Relaxed surfaces of PrCo2Al (Pmma)

Miller indices refer to the conventional cell with roughly a = 5.0 Å, b = 4.0 Å, c = 7.2 Å. A slab's termination, or an adsorbate's site, needn't be the most stable one. Unless it was free, the lattice is the bulk crystal's, which may come from another functional.

A (001) slab (4 Al, 8 Co and 4 Pr atoms, net moment 8.4 μB), relaxed in RPBE:
16
Lattice="4.027 0 0 0 5.1705 0 0 0 26.9954" pbc="T T F"
Pr 0 3.878 7.735
Al 2.013 1.293 7.83
Co 0 1.293 9.392
Co 2.013 2.62 9.926
Co 2.013 5.136 9.926
Co 0 3.878 10.562
Pr 0 1.293 12.139
Al 2.013 3.878 12.139
Al 2.013 1.293 14.857
Pr 0 3.878 14.857
Co 0 1.293 16.433
Co 2.013 0.035 17.07
Co 2.013 2.55 17.07
Co 0 3.878 17.603
Al 2.013 3.878 19.166
Pr 0 1.293 19.261

A (001) slab with H added as an adsorbate (8 Al, 16 Co, 1 H and 8 Pr atoms, net moment 17.1 μB), relaxed in RPBE with the first 20 atoms held:
33
Lattice="4.027 5.1705 0 -4.027 5.1705 0 0 0 26.9954" pbc="T T F"
Pr 0 3.878 6.485
Pr 0 9.048 6.485
Al -2.013 6.463 6.58
Al 2.013 6.463 6.58
Co 0 1.293 8.142
Co 0 6.463 8.142
Co -2.013 2.62 8.676
Co 2.013 2.62 8.676
Co -2.013 5.136 8.676
Co 2.013 5.136 8.676
Co 0 3.878 9.312
Co 0 9.048 9.312
Pr 0 1.293 10.889
Al -2.013 3.878 10.889
Al 2.013 3.878 10.889
Pr 0 6.463 10.889
Pr 0 3.878 13.607
Al -2.013 6.463 13.607
Al 2.013 6.463 13.607
Pr 0 9.048 13.607
Co -0.002 1.302 15.195
Co 0.002 6.473 15.195
Co -2.013 2.608 15.789
Co -2.013 5.187 15.781
Co 2.013 5.22 15.816
Co -2.013 7.734 15.814
Co -0.009 3.924 16.383
Co 0.009 9.095 16.383
Al 2.013 3.893 17.914
Pr -0.045 1.35 18.031
Al -2.013 3.946 17.957
Pr 0.045 6.521 18.031
H 2.013 7.644 19.016

A (001) slab with N added as an adsorbate (8 Al, 16 Co, 1 N and 8 Pr atoms, net moment 18.6 μB), relaxed in RPBE with the first 20 atoms held:
33
Lattice="4.027 5.1705 0 -4.027 5.1705 0 0 0 26.9954" pbc="T T F"
Pr 0 3.878 6.485
Pr 0 9.048 6.485
Al -2.013 6.463 6.58
Al 2.013 6.463 6.58
Co 0 1.293 8.142
Co 0 6.463 8.142
Co -2.013 2.62 8.676
Co 2.013 2.62 8.676
Co -2.013 5.136 8.676
Co 2.013 5.136 8.676
Co 0 3.878 9.312
Co 0 9.048 9.312
Pr 0 1.293 10.889
Al -2.013 3.878 10.889
Al 2.013 3.878 10.889
Pr 0 6.463 10.889
Pr 0 3.878 13.607
Al -2.013 6.463 13.607
Al 2.013 6.463 13.607
Pr 0 9.048 13.607
Co 0 1.344 15.207
Co 0 6.412 15.207
Co -2.042 5.202 15.852
Co 2.042 5.202 15.852
Co -1.985 7.725 15.852
Co 1.985 7.725 15.852
Co 0 3.878 16.39
Co 0 9.048 16.365
Pr 0 1.326 18.128
Al -1.929 3.878 18.083
Al 1.929 3.878 18.083
Pr 0 6.43 18.127
N 0 3.878 18.375

A (001) slab with N added as an adsorbate (8 Al, 16 Co, 1 N and 8 Pr atoms, net moment 17.8 μB), relaxed in RPBE with the first 20 atoms held:
33
Lattice="4.027 5.1705 0 -4.027 5.1705 0 0 0 26.9954" pbc="T T F"
Pr 0 3.878 6.485
Pr 0 9.048 6.485
Al -2.013 6.463 6.58
Al 2.013 6.463 6.58
Co 0 1.293 8.142
Co 0 6.463 8.142
Co -2.013 2.62 8.676
Co 2.013 2.62 8.676
Co -2.013 5.136 8.676
Co 2.013 5.136 8.676
Co 0 3.878 9.312
Co 0 9.048 9.312
Pr 0 1.293 10.889
Al -2.013 3.878 10.889
Al 2.013 3.878 10.889
Pr 0 6.463 10.889
Pr 0 3.878 13.607
Al -2.013 6.463 13.607
Al 2.013 6.463 13.607
Pr 0 9.048 13.607
Co 0.004 1.31 15.225
Co -0.004 6.481 15.225
Co -2.013 2.624 15.748
Co 2.013 5.238 15.815
Co -2.013 7.743 15.788
Co -2.013 5.204 15.854
Co 0.002 3.93 16.35
Co -0.002 9.1 16.35
Al 2.013 3.858 17.866
Al -2.013 3.846 17.983
Pr -0.093 1.382 18.206
Pr 0.093 6.553 18.206
N 2.013 7.495 19.022

A (001) slab (8 Al, 16 Co and 8 Pr atoms, net moment 16.7 μB), relaxed in RPBE with the first 20 atoms held:
32
Lattice="4.027 5.1705 0 -4.027 5.1705 0 0 0 26.9954" pbc="T T F"
Pr 0 3.878 6.485
Pr 0 9.048 6.485
Al -2.013 6.463 6.58
Al 2.013 6.463 6.58
Co 0 1.293 8.142
Co 0 6.463 8.142
Co -2.013 2.62 8.676
Co 2.013 2.62 8.676
Co -2.013 5.136 8.676
Co 2.013 5.136 8.676
Co 0 3.878 9.312
Co 0 9.048 9.312
Pr 0 1.293 10.889
Al -2.013 3.878 10.889
Al 2.013 3.878 10.889
Pr 0 6.463 10.889
Pr 0 3.878 13.607
Al -2.013 6.463 13.607
Al 2.013 6.463 13.607
Pr 0 9.048 13.607
Co 0 1.299 15.188
Co 0 6.469 15.188
Co -2.013 5.203 15.812
Co 2.013 5.204 15.812
Co -2.013 7.728 15.812
Co 2.013 7.729 15.812
Co 0 3.888 16.345
Co 0 9.059 16.345
Al -2.013 3.881 17.915
Al 2.013 3.881 17.913
Pr 0 1.299 18.011
Pr 0 6.469 18.011
